Relaxed surfaces of CoPd (Cmcm)

Miller indices refer to the conventional cell with roughly a = 2.7 Å, b = 9.9 Å, c = 4.1 Å. A slab's termination, or an adsorbate's site, needn't be the most stable one. Unless it was free, the lattice is the bulk crystal's, which may come from another functional.

A (010) slab (4 Co and 4 Pd atoms, net moment 9.2 μB), relaxed in RPBE:
8
Lattice="2.699 0 0 0 4.109 0 0 0 22.6668" pbc="T T F"
Pd 0 3.082 7.235
Co 1.349 1.027 8.19
Co 1.349 3.082 9.47
Pd 0 1.027 10.558
Pd 1.349 3.082 12.109
Co 0 1.027 13.197
Co 0 3.082 14.477
Pd 1.349 1.027 15.432

A (010) slab with O added as an adsorbate (16 Co, 1 O and 16 Pd atoms, net moment 37.3 μB), relaxed in RPBE with the first 16 atoms held:
33
Lattice="5.398 4.109 0 -5.398 4.109 0 0 0 22.6668" pbc="T T F"
Pd -2.699 3.082 5.985
Pd 0 3.082 5.985
Pd 2.699 3.082 5.985
Pd 0 7.191 5.985
Co -1.349 1.027 6.94
Co 1.349 1.027 6.94
Co -1.349 5.136 6.94
Co 1.349 5.136 6.94
Co -4.048 3.082 8.22
Co -1.349 3.082 8.22
Co 1.349 3.082 8.22
Co 4.048 3.082 8.22
Pd 0 1.027 9.308
Pd -2.699 5.136 9.308
Pd 0 5.136 9.308
Pd 2.699 5.136 9.308
Pd -4.048 3.082 10.867
Pd -1.357 3.082 10.855
Pd 1.349 3.082 10.889
Pd -1.342 7.191 10.855
Co -0.03 1.008 11.943
Co -2.669 5.117 11.943
Co -0.03 5.155 11.943
Co 2.729 5.155 11.943
Co -0.108 3.082 13.192
Co 2.807 3.082 13.192
Co -2.743 3.082 13.285
Co 0.044 7.191 13.285
Pd -1.349 1.027 14.212
Pd 1.349 1.216 14.184
Pd 1.349 4.948 14.184
Pd -1.349 5.136 14.212
O -4.048 3.082 14.671

A (010) slab (16 Co and 16 Pd atoms, net moment 37.3 μB), relaxed in RPBE with the first 16 atoms held:
32
Lattice="5.398 4.109 0 -5.398 4.109 0 0 0 22.6668" pbc="T T F"
Pd -2.699 3.082 5.985
Pd 0 3.082 5.985
Pd 2.699 3.082 5.985
Pd 0 7.191 5.985
Co -1.349 1.027 6.94
Co 1.349 1.027 6.94
Co -1.349 5.136 6.94
Co 1.349 5.136 6.94
Co -4.048 3.082 8.22
Co -1.349 3.082 8.22
Co 1.349 3.082 8.22
Co 4.048 3.082 8.22
Pd 0 1.027 9.308
Pd -2.699 5.136 9.308
Pd 0 5.136 9.308
Pd 2.699 5.136 9.308
Pd -4.048 3.082 10.866
Pd -1.35 3.082 10.864
Pd 1.349 3.082 10.866
Pd 4.049 3.082 10.864
Co -0.002 1.026 11.946
Co -2.697 5.135 11.946
Co -0.002 5.137 11.946
Co 2.701 5.137 11.946
Co -2.698 3.082 13.233
Co -0.006 3.082 13.231
Co 2.705 3.082 13.231
Co -0.001 7.191 13.233
Pd -1.349 1.027 14.182
Pd 1.349 1.03 14.178
Pd -1.349 5.136 14.182
Pd 1.349 5.134 14.178

A (010) slab with H added as an adsorbate (16 Co, 1 H and 16 Pd atoms, net moment 36.9 μB), relaxed in RPBE with the first 16 atoms held:
33
Lattice="5.398 4.109 0 -5.398 4.109 0 0 0 22.6668" pbc="T T F"
Pd -2.699 3.082 5.985
Pd 0 3.082 5.985
Pd 2.699 3.082 5.985
Pd 0 7.191 5.985
Co -1.349 1.027 6.94
Co 1.349 1.027 6.94
Co -1.349 5.136 6.94
Co 1.349 5.136 6.94
Co -4.048 3.082 8.22
Co -1.349 3.082 8.22
Co 1.349 3.082 8.22
Co 4.048 3.082 8.22
Pd 0 1.027 9.308
Pd -2.699 5.136 9.308
Pd 0 5.136 9.308
Pd 2.699 5.136 9.308
Pd -4.052 3.087 10.862
Pd -1.352 3.083 10.868
Pd 1.352 3.083 10.868
Pd 4.052 3.087 10.862
Co 0 1.031 11.95
Co -2.688 5.144 11.944
Co 2.688 5.144 11.944
Co 0 5.151 11.959
Co -2.703 3.084 13.217
Co 0 3.093 13.22
Co 2.703 3.084 13.217
Co 0 7.218 13.241
Pd -1.359 1.047 14.209
Pd 1.359 1.047 14.209
Pd -1.35 5.129 14.187
Pd 1.35 5.129 14.187
H 0 8.136 14.771

A (010) slab with H added as an adsorbate (16 Co, 1 H and 16 Pd atoms, net moment 36.9 μB), relaxed in RPBE with the first 16 atoms held:
33
Lattice="5.398 4.109 0 -5.398 4.109 0 0 0 22.6668" pbc="T T F"
Pd -2.699 3.082 5.985
Pd 0 3.082 5.985
Pd 2.699 3.082 5.985
Pd 0 7.191 5.985
Co -1.349 1.027 6.94
Co 1.349 1.027 6.94
Co -1.349 5.136 6.94
Co 1.349 5.136 6.94
Co -4.048 3.082 8.22
Co -1.349 3.082 8.22
Co 1.349 3.082 8.22
Co 4.048 3.082 8.22
Pd 0 1.027 9.308
Pd -2.699 5.136 9.308
Pd 0 5.136 9.308
Pd 2.699 5.136 9.308
Pd -4.048 3.082 10.853
Pd -1.351 3.082 10.869
Pd 1.349 3.082 10.87
Pd -1.348 7.191 10.869
Co -0.003 1.03 11.951
Co -2.696 5.139 11.951
Co -0.003 5.134 11.951
Co 2.702 5.134 11.951
Co -2.693 3.082 13.205
Co -0.002 3.082 13.245
Co 2.701 3.082 13.245
Co -0.006 7.191 13.205
Pd -1.349 1.027 14.191
Pd 1.349 1.031 14.201
Pd -1.349 5.136 14.191
Pd 1.349 5.132 14.201
H -4.048 3.081 14.404

A (010) slab with H added as an adsorbate (16 Co, 1 H and 16 Pd atoms, net moment 37.1 μB), relaxed in RPBE with the first 16 atoms held:
33
Lattice="5.398 4.109 0 -5.398 4.109 0 0 0 22.6668" pbc="T T F"
Pd -2.699 3.082 5.985
Pd 0 3.082 5.985
Pd 2.699 3.082 5.985
Pd 0 7.191 5.985
Co -1.349 1.027 6.94
Co 1.349 1.027 6.94
Co -1.349 5.136 6.94
Co 1.349 5.136 6.94
Co -4.048 3.082 8.22
Co -1.349 3.082 8.22
Co 1.349 3.082 8.22
Co 4.048 3.082 8.22
Pd 0 1.027 9.308
Pd -2.699 5.136 9.308
Pd 0 5.136 9.308
Pd 2.699 5.136 9.308
Pd -4.049 3.092 10.864
Pd -1.349 3.092 10.864
Pd 1.35 3.072 10.863
Pd -1.35 7.181 10.863
Co -0.017 1.027 11.942
Co 0.017 5.136 11.942
Co -2.699 5.138 11.964
Co 2.699 5.135 11.952
Co -2.699 3.084 13.228
Co 0.002 3.083 13.211
Co 2.699 3.079 13.233
Co -0.002 7.191 13.211
Pd -1.349 1.031 14.18
Pd -4.049 5.134 14.228
Pd -1.349 5.134 14.228
Pd 1.349 5.14 14.18
H -2.699 5.233 15.336

A (010) slab with S added as an adsorbate (16 Co, 16 Pd and 1 S atoms, net moment 36.8 μB), relaxed in RPBE with the first 16 atoms held:
33
Lattice="5.398 4.109 0 -5.398 4.109 0 0 0 22.6668" pbc="T T F"
Pd -2.699 3.082 5.985
Pd 0 3.082 5.985
Pd 2.699 3.082 5.985
Pd 0 7.191 5.985
Co -1.349 1.027 6.94
Co 1.349 1.027 6.94
Co -1.349 5.136 6.94
Co 1.349 5.136 6.94
Co -4.048 3.082 8.22
Co -1.349 3.082 8.22
Co 1.349 3.082 8.22
Co 4.048 3.082 8.22
Pd 0 1.027 9.308
Pd -2.699 5.136 9.308
Pd 0 5.136 9.308
Pd 2.699 5.136 9.308
Pd -1.36 3.082 10.839
Pd -1.339 7.191 10.839
Pd -4.049 3.082 10.881
Pd 1.349 3.082 10.904
Co -0.042 1.008 11.951
Co -2.657 5.116 11.952
Co -0.042 5.156 11.951
Co 2.741 5.156 11.952
Co -0.136 3.082 13.169
Co 2.833 3.082 13.169
Co -2.712 3.082 13.283
Co 0.011 7.191 13.281
Pd 1.349 1.217 14.177
Pd 1.349 4.947 14.177
Pd -1.35 1.027 14.251
Pd -1.35 5.136 14.251
S 1.346 7.191 15.11
